Relaxed structures from a DFT study of these cases:
- an O vacancy with added 2 H near the interface of amorphous Al2O3 on bixbyite In2O3(001)
- an O vacancy near the interface of amorphous Al2O3 on bixbyite In2O3(001)

They can include metastable forms and reference structures, such as a clean host or a free molecule. Learned potentials proposed many of the starting structures, and made any amorphous part.

A periodic cell (Al44H2In48O137, charge +2), relaxed in r2SCAN:
231
Lattice="10.1571 0 0 0 10.1571 0 0 0 26.5713" pbc="T T T"
O 8.844 6.412 0.02
O 6.459 4.121 0.126
O 1.83 4.369 0.086
O 3.834 9.647 0.329
In 2.713 7.956 1.022
In 7.828 2.749 1.128
In 0.063 4.975 1.128
In 0.179 9.921 1.062
In 5.289 0.657 1.237
In 2.689 2.81 1.211
In 7.608 7.829 1.157
In 5.375 5.521 1.303
O 9.306 1.304 2.083
O 1.238 6.487 2.083
O 6.289 9.161 2.134
O 4.159 4.114 2.192
O 4.02 6.88 2.345
O 1.693 9.273 2.42
O 3.639 1.402 2.536
O 8.711 4.17 2.501
O 6.815 6.408 2.546
O 9.074 8.721 2.476
O 6.486 1.803 2.63
O 1.341 3.702 2.629
In 7.805 0.168 3.329
In 2.657 5.296 3.315
In 0.468 7.793 3.639
In 9.97 2.713 3.684
In 5.527 7.815 3.692
In 4.888 2.732 3.757
In 2.661 0.202 4.011
In 7.775 5.253 4.084
O 1.335 1.739 4.826
O 6.423 3.703 4.83
O 9.103 6.832 4.799
O 3.987 8.755 4.767
O 8.737 1.294 4.86
O 3.635 4.167 4.898
O 1.709 6.386 4.862
O 6.788 9.22 4.867
O 6.301 6.461 5.248
O 1.241 9.13 5.203
O 4.093 1.362 5.274
O 9.192 4.045 5.266
In 0.136 0.498 6.214
In 2.671 2.716 6.227
In 7.76 2.698 6.227
In 5.206 4.911 6.246
In 0.147 5.592 6.219
In 2.655 7.789 6.217
In 7.747 7.787 6.215
In 5.21 9.976 6.218
O 6.329 1.355 7.183
O 1.248 4.045 7.206
O 4.074 6.437 7.204
O 9.182 9.11 7.189
O 1.708 1.266 7.579
O 9.096 1.709 7.633
O 6.773 4.111 7.556
O 8.711 6.347 7.551
O 1.326 6.81 7.646
O 6.397 8.74 7.633
O 3.632 9.196 7.554
O 4.006 3.657 7.673
In 7.75 0.141 8.399
In 2.661 5.226 8.432
In 0.49 2.667 8.748
In 4.856 7.77 8.749
In 5.543 2.672 8.76
In 9.926 7.752 8.761
In 2.65 0.128 9.105
In 7.752 5.212 9.08
O 9.094 3.614 9.839
O 6.391 6.783 9.849
O 6.761 1.225 9.935
O 4.002 1.684 9.93
O 1.312 8.707 9.9
O 1.709 4.076 9.983
O 3.629 6.332 9.98
O 8.694 9.167 9.961
O 6.343 4.014 10.297
O 9.167 6.39 10.332
O 4.067 9.104 10.329
O 1.222 1.308 10.37
In 7.758 2.637 11.236
In 5.19 0.474 11.315
In 2.666 2.618 11.326
In 0.117 4.819 11.262
In 5.228 5.545 11.268
In 7.7 7.732 11.28
In 2.674 7.763 11.293
In 0.102 9.907 11.307
O 4.131 3.961 12.193
O 1.239 6.347 12.286
O 6.248 9.062 12.261
O 9.126 1.244 12.358
O 6.417 1.752 12.639
O 8.732 4.025 12.572
O 6.771 6.289 12.626
O 3.99 6.814 12.735
O 9.076 8.643 12.696
O 1.66 9.105 12.692
O 1.353 3.571 12.758
O 3.617 1.252 12.861
In 2.714 5.179 13.339
In 7.628 0.035 13.46
In 9.976 2.558 13.818
In 0.401 7.631 13.776
In 4.925 2.672 13.853
In 5.502 7.66 13.952
In 7.805 5.15 14.095
In 2.583 0.001 14.263
O 3.923 4.362 14.829
O 7.071 8.739 14.862
O 1.024 1.266 15.029
O 6.652 3.469 15.12
O 1.59 6.141 15.139
O 9.08 6.636 15.073
O 4.12 8.936 15.08
O 8.64 0.982 15.229
O 5.795 1.092 15.181
O 9.308 3.977 15.2
O 6.226 6.108 15.335
O 1.169 8.77 15.492
Al 7.222 1.89 15.803
Al 0.277 5.074 15.894
Al 10.104 0.036 16.039
Al 7.981 7.802 15.97
Al 4.729 0.077 16.137
O 3.319 1.157 16.285
O 1.59 3.786 16.285
Al 6.016 4.663 16.305
Al 3.133 4.666 16.354
Al 1.73 7.346 16.597
Al 1.829 2.023 16.728
O 9.188 8.835 16.877
O 4.601 3.972 17.217
O 0.201 6.246 17.345
O 7.412 4.777 17.444
O 2.899 6.116 17.367
O 0.646 0.876 17.459
O 7.142 7.49 17.477
O 7.218 1.98 17.563
O 5.569 9.807 17.605
H 0.512 5.812 18.176
O 1.453 8.303 18.162
Al 9.792 8.075 18.418
O 2.298 2.785 18.531
Al 7.916 3.369 18.476
Al 7.588 6.159 18.525
Al 5.902 8.218 18.608
Al 6.455 0.782 18.718
Al 4.05 3.144 18.697
O 9.588 3.653 18.696
O 4.171 7.826 18.809
Al 0.821 0.447 19.149
Al 3.178 6.105 19.21
O 4.968 1.743 19.37
Al 2.749 8.656 19.36
Al 0.951 3.647 19.52
O 8.966 6.82 19.507
O 6.27 6.601 19.553
O 6.799 9.418 19.645
O 9.703 9.399 19.605
O 2.523 0.19 19.713
O 4.095 4.58 19.749
O 6.816 3.907 19.758
O 1.586 5.285 19.778
H 0.154 1.638 19.865
O 7.781 1.502 20.03
O 2.494 7.367 20.512
Al 8.244 9.713 20.686
Al 4.035 0.981 20.797
Al 6.021 5.363 20.773
Al 6.561 2.601 21.009
Al 9.156 2.121 21.188
O 0.443 3.173 21.231
Al 8.662 6.7 21.348
O 3.226 2.461 21.497
Al 3.886 4.276 21.583
O 4.526 6.117 21.57
Al 1.678 6.182 21.615
O 5.652 1.209 21.739
O 7.431 5.601 21.836
O 7.937 8.296 21.82
O 3.793 9.525 21.793
O 9.198 0.491 21.933
O 5.571 3.882 21.889
O 7.932 2.942 22.133
O 10.132 6.049 22.146
Al 3.987 7.684 22.203
O 2.357 4.651 22.357
Al 1.693 2.872 22.452
O 1.483 1.052 22.891
O 2.441 7.302 22.966
Al 2.966 0.125 23.162
Al 7.11 4.224 23.166
Al 10.15 0.159 23.382
Al 6.982 8.307 23.378
Al 5.785 1.226 23.498
O 5.25 7.792 23.539
Al 10.143 5.032 23.693
O 0.842 3.424 24.002
O 0.142 8.666 23.961
O 6.922 10.037 23.985
O 4.125 1.077 24.077
O 6.271 2.756 24.197
O 6.21 5.377 24.237
O 8.544 4.716 24.254
O 8.009 7.399 24.462
Al 1.785 7.89 24.566
O 2.56 9.476 24.613
O 9.436 1.118 24.736
O 0.929 6.123 24.743
Al 4.939 6.468 24.861
O 4.06 4.7 25.119
Al 7.553 5.831 25.334
Al 7.922 0.397 25.385
Al 0.332 2.438 25.436
Al 2.442 5.334 25.394
Al 9.498 7.842 25.424
Al 5.282 3.415 25.51
O 3.227 6.974 25.585
Al 3.242 0.645 25.697
O 1.614 1.427 26.293
O 6.068 6.804 26.305
O 0.925 8.263 26.347
O 8.62 9.202 26.314
O 4.253 2.153 26.394
O 6.946 1.206 26.536
O 9.5 3.304 26.558

A periodic cell (Al44H2In48O137, charge +2), relaxed in r2SCAN:
231
Lattice="10.1571 0 0 0 10.1571 0 0 0 26.5713" pbc="T T T"
O 9.509 3.266 0
O 6.441 4.041 0.127
O 1.882 4.404 0.177
O 3.849 9.539 0.327
In 2.69 7.847 0.992
In 7.829 2.701 1.142
In 0.072 4.943 1.142
In 7.616 7.776 1.14
In 0.193 9.866 1.059
In 2.69 2.778 1.244
In 5.279 0.589 1.253
In 5.384 5.46 1.313
O 9.308 1.26 2.079
O 1.227 6.457 2.103
O 6.307 9.111 2.122
O 4.173 4.058 2.209
O 4.021 6.825 2.334
O 1.706 9.218 2.4
O 3.645 1.353 2.539
O 8.708 4.137 2.501
O 6.821 6.37 2.539
O 9.08 8.677 2.453
O 6.485 1.752 2.629
O 1.342 3.667 2.656
In 7.819 0.13 3.329
In 2.66 5.266 3.325
In 0.475 7.772 3.647
In 9.965 2.686 3.696
In 5.526 7.786 3.685
In 4.9 2.696 3.77
In 2.655 0.172 4.008
In 7.785 5.237 4.088
O 1.341 1.721 4.828
O 6.43 3.689 4.827
O 9.103 6.824 4.801
O 3.992 8.737 4.757
O 8.736 1.278 4.861
O 3.645 4.149 4.901
O 1.717 6.372 4.867
O 6.786 9.202 4.856
O 6.309 6.449 5.242
O 1.24 9.12 5.199
O 4.088 1.345 5.274
O 9.2 4.038 5.268
In 0.144 0.499 6.224
In 2.674 2.711 6.232
In 7.765 2.699 6.233
In 5.21 4.908 6.247
In 0.15 5.593 6.227
In 2.662 7.786 6.218
In 7.748 7.786 6.218
In 5.215 9.972 6.215
O 6.328 1.364 7.176
O 1.256 4.051 7.206
O 4.085 6.444 7.2
O 9.18 9.12 7.18
O 3.63 9.208 7.548
O 1.708 1.277 7.582
O 9.104 1.726 7.637
O 6.786 4.126 7.557
O 8.72 6.361 7.555
O 1.329 6.822 7.645
O 6.399 8.751 7.627
O 4.013 3.666 7.669
In 7.747 0.163 8.397
In 2.67 5.243 8.43
In 0.49 2.696 8.759
In 5.555 2.697 8.764
In 4.851 7.792 8.754
In 9.939 7.78 8.76
In 2.659 0.154 9.11
In 7.754 5.244 9.088
O 6.398 6.818 9.843
O 6.776 1.268 9.933
O 4.003 1.728 9.926
O 9.103 3.66 9.856
O 1.315 8.739 9.906
O 8.709 9.21 9.943
O 1.713 4.119 9.984
O 3.62 6.368 9.974
O 6.343 4.057 10.302
O 9.181 6.433 10.335
O 4.069 9.136 10.33
O 1.235 1.351 10.362
In 5.186 0.52 11.31
In 2.675 2.669 11.334
In 7.766 2.699 11.253
In 0.132 4.873 11.282
In 5.224 5.589 11.273
In 2.667 7.793 11.31
In 7.711 7.79 11.262
In 0.104 9.977 11.303
O 4.134 4.025 12.232
O 6.262 9.116 12.244
O 9.155 1.342 12.373
O 1.214 6.403 12.378
O 6.409 1.813 12.617
O 8.741 4.099 12.612
O 6.784 6.362 12.607
O 1.346 3.628 12.729
O 3.998 6.828 12.709
O 9.065 8.749 12.669
O 1.659 9.164 12.682
O 3.619 1.275 12.833
In 7.637 0.121 13.427
In 2.704 5.227 13.414
In 4.891 2.721 13.849
In 0.375 7.731 13.802
In 9.989 2.692 13.853
In 5.517 7.716 13.902
In 7.866 5.303 14.097
In 2.603 0.024 14.26
O 3.587 4.049 14.914
O 8.929 6.934 14.941
O 6.962 8.948 14.92
O 4.182 8.972 15
O 5.859 1.217 15.124
O 1.117 1.452 15.087
O 6.704 3.591 15.058
O 8.715 1.121 15.201
O 9.38 4.153 15.262
O 6.097 6.149 15.28
O 2.123 6.251 15.299
O 1.13 8.892 15.464
Al 7.276 2.024 15.722
Al 4.886 0.077 16.011
Al 8.001 8.063 15.963
Al 10.146 0.171 16.065
O 3.424 1.071 16.191
Al 6.092 4.745 16.275
Al 3.078 5.004 16.34
Al 2.024 1.99 16.657
Al 9.999 4.84 16.711
Al 1.734 7.353 16.671
O 1.541 4.021 16.837
O 9.154 9.057 16.927
O 4.686 4.173 17.177
O 0.15 6.517 17.279
O 7.54 4.867 17.387
O 7.121 7.617 17.436
O 0.69 1.051 17.497
O 7.218 2.122 17.475
O 5.702 9.961 17.544
O 3.077 6.292 17.628
O 1.464 8.517 18.069
O 9.649 3.785 18.238
Al 9.854 8.04 18.324
O 2.602 2.582 18.405
Al 7.937 3.386 18.514
Al 7.492 6.255 18.456
Al 5.946 8.451 18.532
Al 4.238 3.235 18.581
Al 6.591 0.908 18.658
Al 1.228 3.703 18.663
O 4.263 8.241 19.011
Al 0.831 0.552 19.18
Al 3.897 6.418 19.323
O 5.971 6.503 19.28
O 5.107 1.862 19.406
Al 2.623 8.651 19.374
O 8.804 6.895 19.509
O 9.793 9.409 19.615
O 6.936 9.557 19.619
O 6.775 4.044 19.697
O 3.979 4.57 19.725
O 2.483 0.197 19.803
O 7.9 1.841 19.846
H 0.347 1.914 19.996
O 1.264 4.704 20.089
O 2.33 7.132 20.22
H 0.638 4.258 20.712
Al 8.361 9.563 20.695
Al 3.986 0.941 20.754
Al 5.99 5.395 20.75
Al 6.416 2.642 20.888
O 4.538 6.412 21.243
Al 9.053 2.183 21.341
Al 8.669 6.667 21.339
Al 3.735 4.082 21.44
O 3.113 2.382 21.496
Al 1.721 6.194 21.607
O 5.591 1.217 21.695
O 5.433 3.96 21.812
O 7.39 5.608 21.788
O 7.931 8.248 21.83
O 3.785 9.511 21.804
O 9.13 0.493 21.911
O 0.095 3.315 21.984
O 7.68 2.884 22.116
O 10.154 6.068 22.07
Al 4.068 7.759 22.262
O 2.407 4.667 22.399
Al 1.682 2.81 22.604
O 2.456 7.35 22.843
O 1.448 0.998 22.917
Al 2.937 0.079 23.175
Al 7.034 4.173 23.178
Al 10.11 0.126 23.379
Al 6.988 8.271 23.405
Al 5.764 1.201 23.458
Al 0 4.833 23.508
O 5.271 7.734 23.573
O 0.13 8.634 23.926
O 6.922 10.016 23.96
O 4.107 1.024 24.074
O 6.2 2.731 24.184
O 8.552 4.625 24.167
O 6.212 5.361 24.213
O 1.167 3.428 24.274
O 8.02 7.342 24.443
Al 1.788 7.783 24.524
O 0.907 6.027 24.591
O 2.563 9.39 24.609
O 9.428 1.124 24.717
Al 4.906 6.365 24.903
O 4.062 4.591 25.125
Al 2.361 5.118 25.262
Al 7.584 5.769 25.293
Al 7.917 0.37 25.383
Al 9.51 7.78 25.395
Al 0.371 2.369 25.513
O 3.181 6.842 25.482
Al 5.245 3.308 25.554
Al 3.236 0.544 25.72
O 6.063 6.733 26.304
O 0.927 8.163 26.305
O 8.633 9.161 26.279
O 1.596 1.309 26.359
O 4.218 2.055 26.413
O 6.928 1.172 26.523
O 8.846 6.351 26.562

A periodic cell (Al44H2In48O137), relaxed in r2SCAN:
231
Lattice="10.1571 0 0 0 10.1571 0 0 0 26.5713" pbc="T T T"
O 8.808 6.372 0.014
O 6.482 4.122 0.095
O 3.817 9.584 0.281
In 2.676 7.914 1.022
In 7.793 2.708 1.149
In 0.034 4.931 1.131
In 0.155 9.891 1.066
In 5.25 0.599 1.242
In 2.659 2.776 1.199
In 7.595 7.797 1.179
In 5.358 5.488 1.315
O 1.228 6.455 2.044
O 9.277 1.279 2.071
O 6.271 9.13 2.13
O 4.135 4.065 2.154
O 4.002 6.848 2.327
O 1.681 9.246 2.397
O 3.618 1.368 2.509
O 8.689 4.142 2.497
O 6.801 6.374 2.542
O 9.065 8.695 2.461
O 6.458 1.768 2.609
O 1.32 3.688 2.594
In 7.794 0.146 3.344
In 2.647 5.274 3.314
In 0.464 7.771 3.64
In 9.961 2.696 3.688
In 5.51 7.788 3.705
In 4.88 2.712 3.753
In 2.652 0.184 4.009
In 7.776 5.237 4.093
O 1.34 1.736 4.809
O 6.423 3.684 4.819
O 1.706 6.378 4.847
O 9.099 6.821 4.791
O 3.978 8.749 4.755
O 8.735 1.281 4.858
O 3.639 4.158 4.878
O 6.78 9.204 4.861
O 6.308 6.45 5.246
O 1.234 9.12 5.189
O 4.093 1.353 5.257
O 9.201 4.035 5.26
In 0.145 0.494 6.217
In 2.679 2.712 6.225
In 7.765 2.695 6.232
In 5.212 4.905 6.244
In 0.154 5.585 6.223
In 2.66 7.787 6.215
In 7.757 7.784 6.219
In 5.217 9.981 6.219
O 6.333 1.359 7.19
O 1.265 4.047 7.204
O 4.09 6.442 7.199
O 9.193 9.111 7.189
O 3.647 9.201 7.547
O 1.722 1.267 7.569
O 9.109 1.716 7.634
O 6.79 4.122 7.555
O 8.734 6.353 7.551
O 1.345 6.812 7.644
O 6.416 8.748 7.631
O 4.02 3.658 7.666
In 7.762 0.15 8.402
In 2.685 5.238 8.431
In 0.508 2.679 8.744
In 4.879 7.779 8.744
In 5.566 2.691 8.766
In 9.957 7.77 8.758
In 2.685 0.149 9.098
In 7.78 5.224 9.077
O 9.128 3.641 9.842
O 4.033 1.706 9.938
O 6.427 6.804 9.853
O 1.344 8.731 9.901
O 6.793 1.244 9.951
O 1.742 4.099 9.985
O 3.658 6.347 9.987
O 8.725 9.194 9.963
O 6.383 4.031 10.308
O 9.2 6.419 10.339
O 4.112 9.129 10.326
O 1.26 1.339 10.363
In 7.802 2.657 11.239
In 5.226 0.502 11.322
In 2.702 2.645 11.323
In 0.164 4.857 11.253
In 5.27 5.574 11.264
In 2.716 7.797 11.286
In 7.736 7.763 11.271
In 0.136 9.951 11.291
O 4.179 3.99 12.19
O 1.273 6.389 12.321
O 6.286 9.091 12.279
O 9.183 1.291 12.368
O 8.792 4.05 12.576
O 6.81 6.325 12.644
O 6.467 1.782 12.668
O 4.044 6.864 12.741
O 9.109 8.691 12.691
O 1.71 9.156 12.682
O 1.411 3.616 12.759
O 3.673 1.289 12.878
In 2.768 5.222 13.32
In 7.688 0.067 13.449
In 10.034 2.63 13.827
In 0.452 7.709 13.764
In 4.968 2.735 13.851
In 5.561 7.71 13.948
In 7.907 5.21 14.071
In 2.641 0.029 14.258
O 3.981 4.457 14.818
O 7.111 8.8 14.894
O 1.099 1.33 15.009
O 9.161 6.704 15.04
O 6.745 3.536 15.103
O 4.178 8.97 15.116
O 8.698 1.045 15.211
O 5.83 1.161 15.228
O 9.414 4.085 15.228
O 1.783 6.179 15.235
O 6.397 6.197 15.398
O 1.203 8.828 15.477
Al 7.283 1.951 15.767
Al 0.331 5.25 15.939
Al 10.133 0.072 16.011
Al 8.003 7.814 15.988
Al 4.78 0.117 16.161
O 3.375 1.192 16.32
O 1.648 3.874 16.334
Al 6.142 4.716 16.301
Al 3.146 4.851 16.321
Al 1.885 2.095 16.668
Al 1.752 7.411 16.664
O 9.203 8.891 16.884
O 4.688 4.069 17.132
O 0.261 6.451 17.331
O 0.634 0.998 17.397
O 7.285 2.034 17.528
O 7.531 4.773 17.503
O 2.954 6.2 17.521
O 7.178 7.53 17.544
O 5.609 9.846 17.662
O 1.512 8.582 18.106
Al 9.884 7.931 18.346
O 2.446 2.765 18.484
H 9.89 4.733 18.483
Al 4.17 3.186 18.557
Al 7.954 3.33 18.59
Al 7.566 6.172 18.582
Al 6.558 0.836 18.694
Al 5.946 8.285 18.683
O 9.756 3.807 18.766
Al 0.912 0.312 18.975
O 4.225 7.897 19.028
O 5.091 1.842 19.368
Al 3.29 6.121 19.359
Al 2.729 8.639 19.426
O 4.323 4.58 19.637
O 6.302 6.697 19.639
O 8.981 6.728 19.558
O 9.779 9.317 19.58
O 2.605 0.205 19.681
H 0.443 1.648 19.734
Al 1.18 3.344 19.675
O 6.926 9.527 19.684
O 6.885 4.054 19.797
O 7.889 1.812 19.885
O 1.976 4.891 20.189
O 2.111 7.283 20.325
Al 3.988 0.995 20.707
Al 5.904 5.372 20.733
Al 8.392 9.489 20.694
Al 6.431 2.679 20.945
Al 9.02 2.12 21.304
O 3.066 2.453 21.345
O 0.345 3.074 21.314
O 4.269 6.21 21.317
Al 3.674 4.235 21.399
Al 8.632 6.561 21.37
O 5.575 1.236 21.689
Al 1.683 6.091 21.675
O 5.394 3.927 21.837
O 7.979 8.187 21.843
O 3.746 9.474 21.759
O 9.137 0.453 21.897
O 7.296 5.593 21.881
O 10.104 5.902 22.148
O 7.756 2.909 22.171
Al 3.973 7.699 22.249
Al 1.636 2.837 22.536
O 2.409 4.568 22.631
O 1.44 1.008 22.885
O 2.39 7.301 22.906
Al 2.92 0.078 23.128
Al 6.983 4.221 23.186
Al 10.105 0.121 23.383
Al 6.971 8.247 23.378
Al 5.738 1.217 23.456
O 5.235 7.727 23.511
Al 10.062 4.963 23.735
O 0.09 8.625 23.931
O 6.877 10.005 23.938
O 4.071 1.047 24.02
O 0.707 3.344 24.016
O 6.165 2.752 24.177
O 6.13 5.374 24.242
O 8.449 4.673 24.255
O 7.969 7.341 24.468
Al 1.732 7.846 24.556
O 2.536 9.42 24.574
O 9.376 1.079 24.712
O 0.882 6.079 24.716
Al 4.887 6.43 24.922
O 4.066 4.683 25.295
Al 7.865 0.356 25.375
Al 2.404 5.265 25.352
Al 7.482 5.77 25.376
Al 9.451 7.797 25.428
Al 0.283 2.388 25.473
O 3.166 6.933 25.508
Al 5.256 3.361 25.564
Al 3.209 0.595 25.675
O 1.578 1.36 26.257
O 6.029 6.791 26.313
O 0.889 8.219 26.306
O 8.572 9.167 26.293
O 4.213 2.088 26.372
O 6.88 1.195 26.492
O 9.429 3.261 26.552
O 1.732 4.252 26.557

A periodic cell (Al44H2In48O137), relaxed in r2SCAN:
231
Lattice="10.1571 0 0 0 10.1571 0 0 0 26.5713" pbc="T T T"
O 6.479 4.079 0.075
O 1.868 4.377 0.142
O 3.858 9.543 0.297
In 2.693 7.862 1.003
In 7.833 2.708 1.142
In 0.193 9.875 1.068
In 2.693 2.776 1.244
In 0.077 4.942 1.151
In 7.627 7.778 1.153
In 5.281 0.587 1.252
In 5.398 5.466 1.316
O 9.303 1.272 2.065
O 1.237 6.465 2.085
O 6.309 9.113 2.113
O 4.185 4.053 2.184
O 4.03 6.827 2.319
O 9.088 8.684 2.444
O 1.713 9.226 2.387
O 3.649 1.35 2.522
O 8.709 4.143 2.49
O 6.834 6.371 2.532
O 6.488 1.761 2.609
O 1.344 3.678 2.639
In 7.819 0.137 3.337
In 2.672 5.273 3.328
In 9.972 2.691 3.699
In 0.477 7.771 3.651
In 5.525 7.787 3.693
In 4.907 2.697 3.77
In 2.661 0.175 4.01
In 7.789 5.238 4.093
O 1.348 1.724 4.819
O 6.437 3.688 4.825
O 9.104 6.826 4.798
O 3.988 8.74 4.755
O 8.742 1.28 4.86
O 3.652 4.15 4.89
O 1.718 6.372 4.863
O 6.786 9.206 4.854
O 6.311 6.45 5.238
O 1.239 9.121 5.192
O 4.095 1.35 5.266
O 9.207 4.037 5.262
In 0.147 0.496 6.226
In 2.677 2.712 6.232
In 7.768 2.7 6.237
In 5.213 4.912 6.247
In 0.154 5.591 6.229
In 2.663 7.788 6.22
In 7.752 7.787 6.221
In 5.217 9.977 6.219
O 6.327 1.366 7.185
O 1.258 4.05 7.21
O 4.088 6.447 7.204
O 9.184 9.119 7.19
O 1.709 1.277 7.58
O 9.103 1.726 7.641
O 6.785 4.126 7.561
O 8.725 6.359 7.557
O 6.404 8.751 7.632
O 3.634 9.211 7.552
O 4.012 3.668 7.67
O 1.336 6.822 7.65
In 7.749 0.163 8.401
In 2.673 5.243 8.433
In 0.489 2.696 8.757
In 5.553 2.697 8.764
In 4.855 7.792 8.753
In 9.944 7.779 8.762
In 2.659 0.153 9.109
In 7.756 5.242 9.086
O 6.776 1.262 9.948
O 4.005 1.728 9.938
O 9.104 3.66 9.865
O 6.399 6.815 9.853
O 1.315 8.739 9.919
O 1.716 4.121 9.996
O 3.623 6.363 9.987
O 8.707 9.213 9.959
O 6.345 4.052 10.313
O 9.18 6.437 10.347
O 4.07 9.132 10.339
O 1.234 1.353 10.368
In 5.19 0.515 11.306
In 2.674 2.669 11.332
In 7.77 2.695 11.251
In 0.135 4.878 11.277
In 5.224 5.586 11.27
In 2.666 7.79 11.309
In 7.709 7.789 11.261
In 0.103 9.978 11.301
O 4.139 4.024 12.245
O 6.253 9.109 12.264
O 9.16 1.338 12.391
O 1.211 6.399 12.395
O 6.419 1.808 12.637
O 8.747 4.096 12.623
O 6.779 6.365 12.626
O 1.357 3.626 12.748
O 3.993 6.83 12.728
O 9.055 8.747 12.689
O 1.65 9.161 12.698
O 3.621 1.274 12.853
In 7.639 0.115 13.425
In 2.707 5.225 13.414
In 4.895 2.726 13.84
In 9.996 2.692 13.849
In 0.366 7.728 13.8
In 5.512 7.721 13.904
In 7.869 5.305 14.094
In 2.604 0.021 14.256
O 3.599 4.061 14.93
O 6.951 8.958 14.941
O 8.928 6.926 14.974
O 4.171 8.968 15.03
O 5.846 1.23 15.147
O 1.12 1.447 15.105
O 6.71 3.597 15.069
O 8.714 1.114 15.224
O 9.38 4.143 15.276
O 6.092 6.165 15.307
O 2.12 6.252 15.316
O 1.127 8.884 15.486
Al 7.277 2.025 15.719
Al 4.881 0.081 16.022
Al 7.992 8.064 15.969
Al 10.142 0.169 16.069
O 3.425 1.069 16.239
Al 6.085 4.747 16.273
Al 3.079 5.016 16.343
Al 2.017 1.983 16.667
Al 10.004 4.85 16.706
Al 1.731 7.372 16.665
O 1.543 4.032 16.847
O 9.15 9.054 16.942
O 4.688 4.176 17.192
O 0.158 6.518 17.298
O 7.534 4.869 17.394
O 0.68 1.048 17.508
O 7.218 2.123 17.476
O 7.122 7.623 17.452
O 3.083 6.3 17.64
O 5.702 9.961 17.554
O 1.462 8.522 18.082
O 9.647 3.789 18.242
Al 9.852 8.033 18.328
O 2.588 2.587 18.421
Al 7.933 3.391 18.506
Al 7.488 6.254 18.461
Al 5.945 8.455 18.536
Al 4.229 3.23 18.581
Al 6.595 0.909 18.658
Al 1.225 3.721 18.66
O 4.266 8.243 19.025
Al 0.827 0.537 19.181
Al 3.899 6.415 19.325
O 5.964 6.495 19.281
O 5.101 1.858 19.405
Al 2.625 8.648 19.38
O 8.8 6.888 19.516
O 9.79 9.394 19.625
O 6.933 9.556 19.627
O 6.769 4.036 19.694
O 3.976 4.566 19.728
O 2.482 0.195 19.802
O 7.891 1.833 19.841
H 0.329 1.883 19.996
O 1.254 4.722 20.084
O 2.332 7.13 20.224
Al 3.987 0.937 20.749
H 0.637 4.255 20.708
Al 5.984 5.386 20.748
Al 8.357 9.549 20.7
Al 6.413 2.638 20.886
O 4.539 6.409 21.245
Al 9.047 2.169 21.323
Al 8.667 6.657 21.346
Al 3.731 4.073 21.44
O 3.11 2.376 21.487
Al 1.716 6.187 21.608
O 5.59 1.212 21.689
O 5.428 3.952 21.805
O 7.39 5.593 21.775
O 7.923 8.235 21.829
O 3.783 9.506 21.793
O 9.115 0.485 21.909
O 0.096 3.302 21.922
O 7.681 2.879 22.108
O 10.15 6.059 22.076
Al 4.063 7.757 22.262
O 2.402 4.659 22.386
Al 1.663 2.8 22.581
O 2.449 7.351 22.836
O 1.438 0.984 22.882
Al 2.93 0.078 23.162
Al 7.039 4.171 23.175
Al 10.104 0.121 23.376
Al 6.987 8.267 23.413
Al 5.763 1.2 23.456
Al 0.003 4.835 23.531
O 5.269 7.743 23.565
O 0.12 8.627 23.908
O 4.102 1.026 24.05
O 6.923 10.017 23.952
O 6.193 2.737 24.165
O 1.124 3.406 24.229
O 8.547 4.621 24.161
O 6.21 5.371 24.183
O 8.019 7.326 24.432
Al 1.78 7.789 24.529
O 0.926 6.017 24.58
O 2.557 9.395 24.593
O 9.425 1.125 24.702
Al 4.912 6.367 24.896
O 4.07 4.597 25.111
Al 2.385 5.152 25.279
Al 7.563 5.751 25.314
Al 7.919 0.375 25.382
Al 9.497 7.779 25.396
Al 0.372 2.373 25.508
O 3.192 6.852 25.46
Al 5.256 3.314 25.55
Al 3.239 0.557 25.708
O 1.611 1.321 26.319
O 6.063 6.734 26.283
O 0.928 8.149 26.275
O 8.627 9.162 26.263
O 4.228 2.064 26.392
O 6.919 1.193 26.495
O 8.847 6.351 26.549
O 9.504 3.272 26.553
